Relaxed structures from a DFT study of these cases:
- an O vacancy with added NH near the interface of amorphous HfO2 on amorphous In2O3
- an O vacancy near the interface of amorphous HfO2 on amorphous In2O3

They can include metastable forms and reference structures, such as a clean host or a free molecule. Learned potentials proposed many of the starting structures, and made any amorphous part.

A periodic cell (HHf40In52NO157, charge +1, net moment 1 μB), relaxed in r2SCAN:
251
Lattice="11 0 0 0 11 0 0 0 26.2338" pbc="T T T"
O 10.871 9.5 0.008
Hf 7.709 8.149 0.213
Hf 5.594 5.48 0.339
O 9.52 7.15 0.255
O 5.834 9.469 0.255
O 10.99 4.587 0.418
O 3.902 6.448 0.523
In 9.83 0.243 0.636
O 1.064 0.84 0.57
In 1.814 5.703 0.557
O 7.727 0.884 0.75
O 2.721 3.685 0.996
O 2.786 9.682 1.112
In 5.729 0.341 1.395
In 0.763 2.919 1.418
In 4.308 8.292 1.404
O 3.783 1.275 1.597
O 6.513 7.178 1.643
O 8.663 9.341 1.665
O 9.905 1.993 1.899
In 10.725 8.322 1.89
In 7.924 2.864 2.049
O 5.587 4.598 2.114
O 1.513 7.239 2.071
In 2.123 0.152 2.453
O 6.103 2.009 2.654
In 4.195 3.063 2.706
O 1.013 4.744 2.907
O 8.254 4.716 3.039
O 0.2 10.18 3.057
O 5.624 10.159 3.229
O 1.37 1.95 3.292
In 7.485 9.168 3.332
O 4.26 7.487 3.38
In 6.493 5.932 3.459
In 10.151 5.331 3.609
O 10.035 7.456 3.739
In 2.367 6.426 3.774
In 10.292 1.43 3.923
O 8.252 1.989 4.104
O 3.512 4.497 4.18
O 7.154 7.568 4.506
O 2.68 10.547 4.499
In 6.344 0.933 4.577
O 4.352 1.977 4.661
In 1.587 3.593 4.663
O 10.439 3.417 4.801
In 4.234 9.028 4.839
O 7.895 10.413 4.944
In 0.789 9.563 5.016
O 2.243 8.031 5.267
O 6.415 4.982 5.42
In 8.287 3.576 5.513
O 1.293 5.578 5.561
In 8.956 7.515 5.645
O 10.724 0.456 5.693
O 9.221 5.485 5.659
In 4.8 3.683 5.829
In 3.206 0.843 6.136
O 6.699 2.36 6.246
O 5.1 10.655 6.172
O 1.851 2.541 6.444
O 10.371 8.879 6.467
O 4.619 7.873 6.622
In 9.002 10.542 6.658
In 10.769 4.914 6.967
In 2.633 6.705 6.974
In 6.02 6.3 7.149
O 4.178 5.16 7.247
O 7.579 7.862 7.186
In 0.336 1.582 7.528
O 4.217 2.294 7.489
O 9.654 3.096 7.457
O 1.89 10.875 7.615
In 5.731 9.294 7.848
In 6.012 1.334 7.903
O 1.557 4.984 8.13
O 7.418 10.73 8.094
O 10.066 6.401 8.287
O 10.136 0.094 8.39
In 2.968 3.585 8.541
O 1.697 7.671 8.55
In 0.409 9.275 8.548
O 7.286 5.099 8.61
O 4.72 10.896 9.036
In 8.276 7.142 9.075
O 5.938 7.605 9.089
O 1.504 2.139 9.373
In 8.742 3.516 9.361
In 2.675 0.329 9.604
O 6.615 2.302 9.668
In 0.694 6.063 9.673
O 9.596 8.826 9.66
In 8.664 10.791 9.969
O 10.458 4.388 10.087
O 4.043 4.142 10.19
In 6.038 4.404 10.183
O 1.369 9.951 10.428
O 9.34 1.798 10.638
In 5.577 0.75 10.886
O 6.688 9.941 10.875
In 0.369 2.846 11.107
In 5.642 7.92 11.124
O 7.942 7.297 11.173
O 7.837 4.225 11.318
O 3.554 7.379 11.254
O 3.609 1.091 11.367
O 0.518 7.107 11.442
O 1.709 4.633 11.596
O 5.743 5.842 11.719
In 9.757 8.234 11.762
In 2.019 8.596 11.864
In 3.666 5.372 11.964
O 9.103 10.256 12.009
In 8.303 2.56 12.449
O 6.784 1.085 12.53
In 7.681 5.861 12.723
O 0.959 1.569 12.777
O 10.234 3.66 12.911
In 0.242 5.479 12.929
In 3.018 2.25 13.031
O 4.468 3.674 13.14
In 7.246 10.022 13.073
O 5.832 8.513 13.156
O 0.251 9.04 13.282
O 9.529 6.79 13.384
In 10.459 10.961 13.392
O 3.159 9.105 13.547
O 9.28 1.572 14.053
H 6.304 0.97 14.238
O 7.182 3.425 14.175
O 4.01 6.079 14.181
O 1.614 3.928 14.264
O 3.659 1.035 14.609
Hf 0.138 2.66 14.625
O 6.78 5.965 14.592
O 8.786 9.313 14.606
O 0.808 6.44 14.719
Hf 4.51 8.091 14.722
Hf 5.407 4.319 14.819
In 2.238 10.437 14.813
N 6.864 0.43 14.93
Hf 10.477 8.007 15.108
O 0.51 0.554 15.175
Hf 2.446 5.518 15.532
Hf 7.998 2.301 15.686
O 9.688 3.672 15.683
O 1.21 8.839 15.73
O 6.186 8.431 15.793
O 3.601 3.871 15.965
O 3.831 9.789 16.132
Hf 4.799 0.675 16.28
O 5.917 2.607 16.299
O 9.243 6.568 16.264
O 3.341 7.211 16.335
Hf 7.153 6.843 16.435
Hf 8.112 10.06 16.419
O 9.124 0.834 16.589
O 0.878 2.477 16.634
O 5.692 5.383 16.714
O 10.031 9.368 16.864
Hf 9.404 4.798 17.322
O 6.298 10.784 17.347
Hf 0.083 0.795 17.43
O 1.722 5.1 17.373
Hf 2.277 8.552 17.409
O 8.052 3.288 17.533
O 3.573 1.211 17.651
Hf 2.536 3.188 17.682
O 7.817 8.415 17.718
O 1.484 10.429 17.919
Hf 6.228 4.022 18.027
O 0.656 7.521 18.146
O 7.644 5.669 18.244
O 4.392 3.441 18.573
O 10.611 4.496 18.813
Hf 9.912 8.65 18.803
O 8.48 10.406 18.802
O 10.059 1.596 19.045
O 1.474 1.707 18.985
Hf 6.563 9.738 19.069
O 3.181 9.086 19.223
Hf 2.881 0.176 19.428
Hf 1.204 5.868 19.396
O 5.847 7.909 19.385
O 3.145 6.319 19.555
O 2.123 3.935 19.654
O 4.977 10.826 19.824
O 9.059 7.224 19.89
O 6.123 4.501 20.085
Hf 0.222 2.96 20.159
Hf 7.144 6.441 20.218
O 10.495 9.915 20.244
Hf 8.931 0.615 20.428
Hf 4.088 3.683 20.545
Hf 4.031 7.697 20.524
O 7.203 1.817 20.588
O 0.509 7.427 20.671
O 3.637 1.721 20.813
O 7.165 10.248 21.029
O 0.279 4.926 21.206
O 1.909 10.767 21.229
O 8.425 5.151 21.276
O 9.571 2.504 21.354
Hf 5.618 0.794 21.525
O 5.483 6.673 21.504
Hf 0.836 9.107 21.742
Hf 7.452 3.503 21.833
Hf 9.893 6.541 21.848
O 1.081 2.483 22.007
O 3.191 4.741 21.99
O 7.802 7.603 21.989
O 2.781 8.079 22.048
O 5.373 2.86 22.142
O 9.317 0.131 22.37
O 10.008 8.536 22.64
O 4.254 10.921 22.71
Hf 2.471 1.079 22.838
Hf 8.035 9.57 22.877
Hf 1.311 4.455 23.04
O 6.455 4.792 23.192
O 0.639 6.468 23.229
Hf 10.225 1.794 23.297
Hf 6.496 6.81 23.383
O 6.778 0.329 23.502
O 8.2 2.78 23.516
Hf 4.439 4.415 23.627
O 6.155 8.839 23.626
O 0.809 0.608 23.833
O 2.993 2.836 23.823
O 1.156 9.049 23.822
O 9.196 6.286 23.889
O 10.745 3.664 24.018
O 4.565 6.449 23.961
Hf 2.628 7.324 24.012
O 2.501 5.241 24.52
Hf 5.031 10.311 24.527
Hf 10.473 7.879 24.685
O 8.573 9.015 24.79
O 3.144 0.438 24.859
O 3.529 8.922 24.915
O 9.354 1.123 25.026
Hf 7.432 1.782 25.11
In 9.399 4.773 25.347
O 6.894 6.559 25.417
O 4.99 3.885 25.511
O 5.49 1.127 25.585
O 1.284 7.39 25.611
Hf 1.781 10.099 25.562
In 3.55 2.247 25.883
O 7.834 3.609 26.193

A periodic cell (HHf40In52NO157, charge +4), relaxed in r2SCAN:
251
Lattice="11 0 0 0 11 0 0 0 26.2338" pbc="T T T"
O 10.897 9.523 0.007
Hf 7.722 8.191 0.232
O 5.856 9.522 0.241
Hf 5.55 5.526 0.299
O 9.533 7.213 0.304
O 10.955 4.589 0.408
O 3.861 6.489 0.528
O 1.07 0.858 0.552
In 1.781 5.697 0.607
In 9.825 0.251 0.657
O 7.718 0.907 0.747
O 2.697 3.701 0.988
O 2.801 9.696 1.15
In 5.708 0.381 1.383
In 0.737 2.918 1.394
In 4.345 8.325 1.405
O 3.761 1.304 1.582
O 6.452 7.266 1.631
O 8.665 9.405 1.665
O 9.887 2.01 1.908
In 10.719 8.358 1.897
In 7.903 2.889 2.025
O 5.568 4.643 2.07
O 1.486 7.255 2.086
In 2.116 0.18 2.469
O 6.08 2.046 2.649
In 4.187 3.101 2.669
O 0.955 4.743 2.883
O 0.188 10.204 3.051
O 8.168 4.714 3.157
O 5.566 10.18 3.202
O 1.321 1.964 3.295
In 7.449 9.237 3.3
In 6.29 6.054 3.443
O 4.286 7.459 3.397
In 10.114 5.381 3.568
O 9.992 7.485 3.722
In 2.358 6.446 3.756
In 10.257 1.478 3.946
O 8.224 2.007 4.081
O 3.488 4.532 4.136
O 7.083 7.643 4.474
O 2.652 10.57 4.501
In 6.302 0.971 4.575
O 4.307 2.015 4.637
In 1.587 3.6 4.618
In 4.215 9.057 4.818
O 10.41 3.474 4.884
O 7.851 10.454 4.93
In 0.757 9.583 5.006
O 2.222 8.059 5.231
In 8.11 3.741 5.276
O 6.299 5.078 5.382
O 1.285 5.598 5.516
In 8.874 7.57 5.576
O 10.688 0.475 5.701
O 9.166 5.549 5.675
In 4.742 3.711 5.814
In 3.189 0.873 6.118
O 5.074 10.687 6.13
O 6.662 2.455 6.215
O 1.831 2.582 6.441
O 10.318 8.882 6.461
O 4.562 7.917 6.635
In 8.956 10.573 6.639
In 10.755 4.808 6.8
In 2.594 6.726 6.911
In 5.945 6.344 7.137
O 4.098 5.19 7.218
O 7.534 7.905 7.156
In 0.305 1.595 7.524
O 4.198 2.312 7.483
O 1.851 10.888 7.58
O 9.788 3.123 7.675
In 5.681 9.374 7.809
In 6.034 1.435 7.918
O 1.457 4.98 8.096
O 7.386 10.787 8.076
O 10.095 0.089 8.395
O 1.534 7.673 8.428
In 2.898 3.595 8.481
O 9.771 5.975 8.492
In 0.381 9.364 8.483
O 7.16 5.171 8.601
O 4.685 10.926 9.008
In 8.14 7.231 9.061
O 5.92 7.711 9.091
O 1.469 2.118 9.365
In 8.991 4.037 9.377
In 0.584 6.144 9.53
In 2.666 0.326 9.552
O 9.581 8.778 9.653
O 6.473 2.279 9.774
In 8.63 10.819 9.955
O 4.019 4.224 10.087
In 6.04 4.346 10.158
O 1.353 9.933 10.363
O 10.699 4.471 10.558
O 9.325 1.777 10.653
O 6.678 10.076 10.845
In 5.46 0.801 10.893
In 0.315 2.536 11.122
In 5.67 7.911 11.118
O 7.852 7.293 11.211
O 3.575 7.384 11.177
O 7.899 4.261 11.259
O 3.491 1.096 11.363
O 0.569 6.993 11.405
In 9.726 8.169 11.71
In 3.616 5.39 11.8
O 5.706 5.771 11.759
In 1.985 8.558 11.755
O 1.974 4.113 11.951
O 9.015 10.187 12.076
In 8.291 2.541 12.367
O 6.559 1.232 12.71
In 0.18 5.244 12.665
In 7.601 5.808 12.81
O 0.816 1.35 12.863
In 2.845 2.335 12.965
O 10.23 3.454 13.021
In 7.115 10.208 12.965
H 5.417 2.541 13.079
O 5.783 8.673 13.116
O 4.769 3.283 13.195
O 0.235 8.944 13.194
O 9.505 6.669 13.297
O 3.052 8.844 13.53
In 10.292 10.81 13.576
O 3.941 5.825 14.024
O 8.996 1.45 14.068
O 7.332 3.905 14.145
O 1.688 3.65 14.442
O 3.444 0.939 14.452
O 0.847 6.223 14.465
Hf 4.49 7.888 14.547
O 6.445 6.403 14.61
Hf 0.152 2.507 14.708
In 2.105 10.279 14.692
Hf 5.404 4.449 14.855
Hf 10.535 7.753 14.892
O 9.082 9.318 14.88
O 0.448 0.43 15.267
Hf 2.396 5.378 15.482
Hf 8.062 2.498 15.588
O 9.758 3.723 15.706
N 6.373 9.971 15.716
O 6.007 8.617 15.831
O 1.08 8.674 15.756
O 6.023 2.333 15.875
Hf 4.678 0.683 15.992
O 3.744 3.863 15.97
O 3.698 9.729 16.032
O 9.219 6.563 16.207
O 3.395 7.099 16.179
Hf 7.221 6.946 16.52
O 9.151 1.064 16.558
O 0.924 2.411 16.689
O 5.86 5.331 16.728
Hf 8.452 10.202 16.676
O 6.234 10.632 17.059
O 1.779 5.027 17.345
Hf 2.446 8.551 17.316
Hf 9.439 4.81 17.361
O 10.241 9.766 17.434
O 3.622 1.196 17.52
O 8.031 3.337 17.513
Hf 0.18 0.721 17.555
Hf 2.61 3.099 17.679
O 7.771 8.513 17.664
O 1.657 10.363 17.957
O 0.868 7.436 18.142
Hf 6.32 4.097 18.187
O 7.727 5.757 18.283
O 4.512 3.385 18.569
O 10.669 4.506 18.809
O 8.217 10.742 18.773
O 1.558 1.645 19.013
O 10.122 1.604 19.079
Hf 10.368 8.56 19.07
O 3.396 9.026 19.143
Hf 6.537 9.748 19.104
Hf 2.991 0.145 19.404
Hf 1.335 5.817 19.388
O 5.92 7.882 19.408
O 2.196 3.88 19.616
O 3.277 6.22 19.602
O 5.073 10.976 19.711
O 9.114 7.319 19.924
O 6.165 4.594 20.144
Hf 0.279 2.956 20.171
Hf 7.22 6.518 20.319
Hf 8.919 0.682 20.438
O 10.524 10.019 20.363
O 7.226 1.893 20.629
Hf 4.132 3.693 20.553
O 0.573 7.56 20.613
Hf 4.077 7.666 20.568
O 3.69 1.731 20.832
O 7.135 10.222 21.044
O 0.38 4.976 21.165
O 2.037 10.717 21.185
O 8.519 5.175 21.288
O 9.618 2.537 21.368
Hf 5.659 0.837 21.546
O 5.54 6.74 21.573
Hf 7.516 3.551 21.89
Hf 9.965 6.573 21.896
Hf 0.93 9.17 21.875
O 1.147 2.504 21.977
O 3.248 4.76 21.982
O 7.869 7.611 22.04
O 2.818 8.069 22.083
O 5.412 2.9 22.161
O 9.261 0.185 22.388
O 10.061 8.569 22.684
O 4.295 10.914 22.686
Hf 2.529 1.095 22.804
Hf 8.061 9.602 22.901
Hf 1.369 4.464 23.033
O 6.509 4.832 23.203
O 0.694 6.487 23.194
Hf 10.259 1.785 23.302
O 6.79 0.37 23.495
Hf 6.549 6.844 23.457
O 8.259 2.838 23.563
Hf 4.484 4.422 23.63
O 6.184 8.865 23.645
O 0.823 0.529 23.672
O 3.02 2.846 23.805
O 9.249 6.293 23.91
O 1.22 9.023 23.899
O 10.809 3.656 23.998
O 4.631 6.444 24.052
Hf 2.67 7.315 24.079
O 2.544 5.238 24.505
Hf 5.045 10.328 24.534
Hf 10.49 7.895 24.739
O 3.137 0.453 24.828
O 8.583 9.03 24.803
O 9.387 1.129 25.031
O 3.566 8.931 24.967
Hf 7.446 1.783 25.117
In 9.402 4.711 25.293
O 4.997 3.891 25.512
O 6.956 6.559 25.46
O 5.485 1.154 25.569
O 1.282 7.34 25.63
Hf 1.821 10.116 25.613
In 3.542 2.267 25.87
O 7.841 3.605 26.194

A periodic cell (HHf40In52NO157, charge +3, net moment 1 μB), relaxed in r2SCAN:
251
Lattice="11 0 0 0 11 0 0 0 26.2338" pbc="T T T"
O 10.898 9.519 -0.002
Hf 7.719 8.188 0.234
O 5.862 9.522 0.223
Hf 5.524 5.55 0.288
O 9.532 7.209 0.3
O 10.952 4.587 0.398
O 1.07 0.86 0.538
O 3.838 6.518 0.518
In 1.767 5.704 0.649
In 9.827 0.247 0.661
O 7.721 0.896 0.74
O 2.695 3.707 0.977
O 2.803 9.707 1.138
In 5.709 0.383 1.376
In 0.736 2.917 1.384
In 4.348 8.341 1.428
O 3.761 1.309 1.571
O 6.431 7.267 1.614
O 8.664 9.401 1.659
O 9.885 2.013 1.897
In 10.716 8.366 1.903
In 7.904 2.9 2.025
O 5.556 4.654 2.05
O 1.494 7.284 2.096
In 2.118 0.186 2.467
O 6.081 2.05 2.634
In 4.188 3.106 2.664
O 0.962 4.762 2.864
O 0.182 10.219 3.038
O 8.163 4.729 3.142
O 5.553 10.163 3.167
O 1.321 1.974 3.279
In 7.449 9.253 3.302
In 6.286 6.055 3.438
O 4.286 7.457 3.404
In 10.112 5.384 3.567
O 9.992 7.487 3.716
In 2.356 6.459 3.769
In 10.253 1.487 3.94
O 8.222 2.027 4.072
O 3.488 4.538 4.128
O 7.089 7.647 4.459
O 2.65 10.578 4.488
In 6.298 0.985 4.574
O 4.308 2.021 4.625
In 1.589 3.608 4.609
In 4.21 9.06 4.824
O 10.414 3.487 4.859
O 7.847 10.479 4.917
In 0.754 9.598 5.006
O 2.217 8.071 5.236
In 8.109 3.749 5.285
O 6.298 5.085 5.376
O 1.286 5.603 5.512
In 8.873 7.575 5.574
O 10.683 0.483 5.691
O 9.169 5.554 5.669
In 4.74 3.718 5.812
In 3.191 0.876 6.115
O 5.071 10.686 6.111
O 6.66 2.463 6.211
O 1.832 2.586 6.428
O 10.315 8.889 6.456
O 4.558 7.919 6.636
In 8.95 10.577 6.636
In 10.757 4.818 6.801
In 2.595 6.735 6.919
In 5.942 6.347 7.141
O 4.095 5.192 7.218
O 7.53 7.913 7.151
In 0.304 1.601 7.518
O 4.201 2.316 7.475
O 1.849 10.892 7.57
O 9.782 3.129 7.656
In 5.679 9.38 7.808
In 6.043 1.45 7.924
O 1.458 4.987 8.096
O 7.382 10.793 8.075
O 10.095 0.098 8.39
O 1.54 7.683 8.439
In 2.901 3.6 8.478
O 9.773 5.98 8.489
In 0.378 9.371 8.479
O 7.163 5.173 8.603
O 4.683 10.936 9.002
In 8.14 7.237 9.057
O 5.919 7.708 9.088
O 1.471 2.124 9.36
In 8.992 4.036 9.373
In 2.663 0.329 9.547
In 0.582 6.152 9.531
O 9.579 8.782 9.651
O 6.48 2.286 9.784
In 8.629 10.825 9.95
O 4.02 4.222 10.091
In 6.044 4.354 10.162
O 1.342 9.947 10.367
O 10.7 4.475 10.56
O 9.33 1.784 10.655
O 6.661 10.072 10.849
In 5.455 0.809 10.891
In 0.319 2.535 11.119
In 5.668 7.921 11.115
O 7.849 7.3 11.214
O 3.575 7.391 11.176
O 7.902 4.271 11.274
O 3.484 1.091 11.371
O 0.569 7 11.413
In 9.725 8.175 11.707
In 1.986 8.569 11.746
In 3.608 5.397 11.79
O 5.699 5.775 11.768
O 1.973 4.112 11.961
O 9.009 10.188 12.081
In 8.291 2.541 12.364
O 6.554 1.243 12.716
In 0.176 5.248 12.661
In 7.599 5.817 12.807
O 0.812 1.35 12.877
In 2.847 2.334 12.965
O 10.231 3.458 13.033
In 7.102 10.213 12.959
H 5.423 2.535 13.086
O 5.779 8.666 13.127
O 4.773 3.275 13.212
O 0.237 8.951 13.208
O 9.504 6.676 13.303
O 3.046 8.833 13.537
In 10.285 10.813 13.578
O 3.939 5.822 14.031
O 8.997 1.456 14.075
O 7.33 3.908 14.17
O 3.44 0.936 14.461
O 1.695 3.645 14.454
O 0.844 6.215 14.477
Hf 4.49 7.88 14.544
O 6.443 6.403 14.617
Hf 0.154 2.507 14.707
In 2.098 10.274 14.686
Hf 5.404 4.45 14.855
Hf 10.535 7.752 14.891
O 9.087 9.312 14.902
O 0.444 0.427 15.279
Hf 2.396 5.375 15.483
Hf 8.061 2.497 15.59
O 9.761 3.718 15.716
N 6.366 9.962 15.736
O 5.994 8.61 15.848
O 1.081 8.67 15.766
O 6.026 2.323 15.899
Hf 4.678 0.675 15.995
O 3.748 3.86 15.98
O 3.69 9.729 16.038
O 9.217 6.56 16.213
O 3.396 7.094 16.188
Hf 7.219 6.942 16.522
O 9.147 1.058 16.566
O 0.926 2.408 16.696
O 5.858 5.33 16.735
Hf 8.449 10.197 16.68
O 6.223 10.623 17.081
Hf 2.449 8.546 17.314
Hf 9.44 4.808 17.363
O 1.782 5.023 17.35
O 10.238 9.762 17.443
O 3.619 1.187 17.524
O 8.036 3.334 17.522
Hf 0.181 0.715 17.553
Hf 2.613 3.093 17.677
O 7.767 8.508 17.671
O 1.652 10.353 17.971
O 0.871 7.429 18.147
Hf 6.32 4.089 18.183
O 7.725 5.752 18.287
O 4.516 3.371 18.573
O 10.671 4.5 18.811
O 8.218 10.733 18.78
O 1.559 1.637 19.018
O 10.124 1.597 19.08
Hf 10.374 8.556 19.073
O 3.4 9.019 19.149
Hf 6.536 9.74 19.106
Hf 2.993 0.138 19.406
Hf 1.34 5.81 19.387
O 5.92 7.875 19.415
O 2.2 3.873 19.616
O 3.281 6.215 19.605
O 5.074 10.97 19.716
O 9.12 7.309 19.921
O 6.168 4.585 20.143
Hf 0.283 2.949 20.169
Hf 7.222 6.51 20.318
Hf 8.924 0.674 20.438
O 10.526 10.012 20.37
O 7.231 1.885 20.627
Hf 4.137 3.683 20.553
O 0.579 7.555 20.618
Hf 4.079 7.658 20.576
O 3.689 1.724 20.837
O 7.137 10.216 21.046
O 0.386 4.971 21.164
O 2.04 10.707 21.187
O 8.524 5.168 21.285
O 9.622 2.531 21.366
Hf 5.665 0.828 21.55
O 5.544 6.729 21.578
Hf 7.521 3.543 21.887
Hf 9.968 6.567 21.895
Hf 0.935 9.162 21.882
O 1.149 2.497 21.976
O 3.253 4.754 21.975
O 7.874 7.607 22.033
O 2.821 8.056 22.094
O 5.418 2.892 22.16
O 9.264 0.18 22.388
O 10.064 8.563 22.685
O 4.297 10.905 22.682
Hf 2.536 1.089 22.801
Hf 8.062 9.597 22.9
Hf 1.374 4.46 23.031
O 6.516 4.825 23.196
O 0.687 6.478 23.197
Hf 10.263 1.778 23.301
O 6.793 0.361 23.489
Hf 6.567 6.835 23.46
O 8.263 2.825 23.556
Hf 4.489 4.421 23.626
O 6.183 8.856 23.634
O 0.827 0.517 23.666
O 3.025 2.842 23.798
O 9.237 6.288 23.902
O 1.22 9.011 23.905
O 10.811 3.651 23.993
O 4.648 6.437 24.071
Hf 2.674 7.307 24.097
O 2.556 5.232 24.49
Hf 5.049 10.319 24.535
Hf 10.49 7.888 24.743
O 3.143 0.455 24.821
O 8.577 9.019 24.799
O 9.394 1.118 25.027
O 3.565 8.933 24.96
Hf 7.453 1.776 25.119
In 9.4 4.71 25.289
O 5 3.895 25.507
O 6.965 6.547 25.46
O 5.489 1.154 25.559
O 1.274 7.317 25.631
Hf 1.821 10.124 25.609
In 3.547 2.271 25.865
O 7.854 3.587 26.183

A periodic cell (HHf40In52NO157), relaxed in r2SCAN:
251
Lattice="11 0 0 0 11 0 0 0 26.2338" pbc="T T T"
O 10.888 9.503 0.021
Hf 7.725 8.145 0.224
Hf 5.6 5.475 0.326
O 9.528 7.177 0.298
O 5.828 9.476 0.286
O 10.97 4.581 0.416
O 3.902 6.437 0.524
In 9.827 0.237 0.641
O 1.06 0.843 0.576
In 1.805 5.692 0.558
O 7.72 0.886 0.755
O 2.709 3.686 0.998
O 2.783 9.683 1.125
In 5.714 0.352 1.403
In 0.75 2.916 1.414
In 4.299 8.285 1.39
O 3.767 1.283 1.604
O 6.514 7.177 1.641
O 8.663 9.371 1.675
O 9.897 1.994 1.893
In 10.728 8.335 1.9
In 7.917 2.865 2.042
O 5.572 4.612 2.111
O 1.516 7.248 2.068
In 2.114 0.16 2.456
O 6.083 2.03 2.645
In 4.175 3.082 2.7
O 0.996 4.758 2.894
O 8.215 4.691 3.126
O 0.2 10.186 3.084
O 5.623 10.182 3.248
O 1.356 1.959 3.295
In 7.497 9.204 3.344
O 4.27 7.497 3.383
In 6.442 5.974 3.454
In 10.14 5.354 3.603
O 10.008 7.467 3.731
In 2.357 6.445 3.775
In 10.282 1.427 3.92
O 8.243 1.962 4.071
O 3.483 4.534 4.174
O 7.141 7.599 4.506
O 2.684 10.563 4.501
In 6.324 0.957 4.558
O 4.321 2.02 4.647
In 1.558 3.613 4.657
O 10.408 3.431 4.766
In 4.239 9.057 4.831
O 7.878 10.426 4.976
In 0.797 9.6 5.059
O 2.243 8.047 5.264
In 8.256 3.625 5.409
O 6.369 5.045 5.405
O 1.25 5.6 5.552
In 8.94 7.538 5.645
O 10.695 0.462 5.698
O 9.208 5.512 5.667
In 4.765 3.738 5.818
In 3.188 0.882 6.131
O 6.674 2.43 6.17
O 5.104 10.725 6.163
O 1.814 2.55 6.425
O 10.361 8.885 6.484
O 4.615 7.94 6.63
In 8.979 10.545 6.693
In 10.736 4.927 6.981
In 2.603 6.725 6.973
In 6.012 6.365 7.12
O 7.574 7.917 7.191
O 4.168 5.222 7.256
O 9.636 3.102 7.427
In 0.307 1.584 7.52
O 4.201 2.36 7.461
O 1.866 10.876 7.576
In 6.008 1.375 7.806
In 5.712 9.35 7.864
O 1.55 4.989 8.107
O 7.39 10.772 8.113
O 10.035 6.413 8.323
O 10.11 0.1 8.417
O 1.651 7.672 8.541
In 2.952 3.598 8.57
O 7.271 5.193 8.561
In 0.349 9.266 8.576
O 4.678 10.978 8.963
In 8.239 7.178 9.095
O 5.943 7.699 9.136
O 1.489 2.135 9.337
In 8.711 3.509 9.318
O 6.633 2.437 9.507
In 2.634 0.315 9.582
In 0.679 6.034 9.673
O 9.517 8.88 9.719
O 10.476 4.305 10.042
In 6.045 4.519 10.127
In 8.594 10.81 10.054
O 4.068 4.138 10.211
O 1.342 9.938 10.399
O 9.278 1.787 10.622
In 5.515 0.943 10.743
O 6.584 10.135 10.926
In 0.342 2.744 11.094
O 7.865 7.307 11.202
O 3.552 7.463 11.205
In 5.662 8.037 11.186
O 3.549 1.16 11.309
O 7.836 4.296 11.262
O 0.406 7.13 11.391
O 1.722 4.714 11.489
O 5.699 5.879 11.733
In 9.633 8.277 11.812
In 3.636 5.467 11.898
In 1.942 8.586 11.861
O 8.861 10.259 12.195
O 6.515 1.522 12.434
In 8.317 2.631 12.409
O 0.946 1.547 12.747
In 0.205 5.447 12.797
In 7.622 5.842 12.769
H 5.408 2.746 12.876
O 10.25 3.64 12.854
In 2.948 2.187 13.072
O 4.693 3.398 13.149
O 5.805 8.678 13.201
O 0.168 8.975 13.241
In 6.912 10.481 13.193
O 9.491 6.729 13.375
O 3.072 8.948 13.576
In 10.136 10.729 13.763
O 9.26 1.606 13.995
O 4.014 5.906 14.102
O 7.253 3.636 14.159
O 1.712 3.794 14.159
O 3.631 0.931 14.581
Hf 0.153 2.585 14.594
O 6.689 6.14 14.613
O 0.853 6.309 14.578
Hf 4.559 8.033 14.731
In 2.207 10.363 14.797
Hf 5.455 4.396 14.908
O 8.991 9.243 14.944
Hf 10.485 7.787 15.033
N 6.907 0.364 15.131
O 0.494 0.497 15.157
Hf 2.436 5.409 15.492
Hf 7.917 2.222 15.574
O 9.771 3.677 15.626
O 1.087 8.763 15.732
O 3.64 3.833 15.928
O 6.115 8.394 15.945
O 3.837 9.695 16.048
Hf 4.981 0.597 16.134
O 3.312 7.127 16.239
O 5.92 2.669 16.26
O 9.295 6.518 16.261
Hf 7.205 6.898 16.515
O 9.18 0.969 16.571
O 0.964 2.411 16.571
Hf 8.142 10.206 16.598
O 5.749 5.393 16.75
Hf 9.441 4.705 17.276
O 1.741 5.037 17.345
Hf 2.319 8.528 17.331
O 10.188 9.802 17.278
Hf 0.106 0.708 17.454
O 8.067 3.248 17.467
O 6.187 10.665 17.501
Hf 2.601 3.062 17.649
O 3.736 1.202 17.652
O 8 8.413 17.762
O 1.688 10.438 17.796
Hf 6.289 4.003 18.039
O 0.692 7.48 18.114
O 7.699 5.635 18.27
O 4.426 3.506 18.557
O 10.633 4.439 18.797
Hf 10.039 8.611 18.882
O 8.341 10.535 18.862
O 1.513 1.638 18.971
O 10.097 1.558 19.076
O 3.211 9.005 19.161
Hf 6.551 9.677 19.156
Hf 2.974 0.142 19.338
Hf 1.233 5.812 19.345
O 5.877 7.796 19.332
O 2.143 3.87 19.627
O 3.171 6.236 19.584
O 9.06 7.208 19.954
O 4.963 10.691 19.962
Hf 0.256 2.92 20.138
O 6.174 4.463 20.117
Hf 7.176 6.403 20.235
O 10.495 9.933 20.296
Hf 8.93 0.624 20.453
Hf 4.106 3.674 20.524
Hf 4.043 7.661 20.495
O 7.199 1.815 20.634
O 0.504 7.463 20.603
O 3.704 1.71 20.781
O 7.162 10.231 21.118
O 0.318 4.928 21.176
O 1.965 10.738 21.206
O 8.46 5.134 21.327
O 9.59 2.505 21.37
O 5.499 6.673 21.513
Hf 5.633 0.779 21.566
Hf 0.877 9.106 21.747
Hf 9.924 6.539 21.842
Hf 7.462 3.501 21.861
O 1.107 2.467 21.995
O 3.211 4.722 21.986
O 7.815 7.594 22.035
O 2.805 8.059 22.034
O 5.378 2.863 22.188
O 9.316 0.134 22.411
O 10.032 8.529 22.656
Hf 2.481 1.06 22.816
O 4.266 10.929 22.756
Hf 8.061 9.558 22.901
Hf 1.339 4.448 23.012
O 6.474 4.798 23.22
O 0.694 6.477 23.18
Hf 10.243 1.785 23.299
Hf 6.477 6.819 23.389
O 6.792 0.338 23.555
O 8.229 2.805 23.556
Hf 4.454 4.389 23.618
O 6.172 8.844 23.676
O 0.823 0.587 23.818
O 3.002 2.817 23.819
O 1.181 9.037 23.829
O 9.267 6.278 23.921
O 10.783 3.654 24.009
O 4.56 6.435 23.968
Hf 2.633 7.306 24.005
O 2.502 5.224 24.517
Hf 5.034 10.309 24.559
Hf 10.482 7.874 24.697
O 8.6 9.022 24.822
O 3.141 0.432 24.88
O 3.535 8.907 24.936
O 9.371 1.138 25.045
Hf 7.433 1.766 25.112
In 9.4 4.713 25.309
O 6.907 6.563 25.421
O 4.984 3.879 25.516
O 5.48 1.135 25.605
O 1.283 7.364 25.608
Hf 1.791 10.092 25.564
In 3.539 2.247 25.881
O 7.818 3.62 26.21
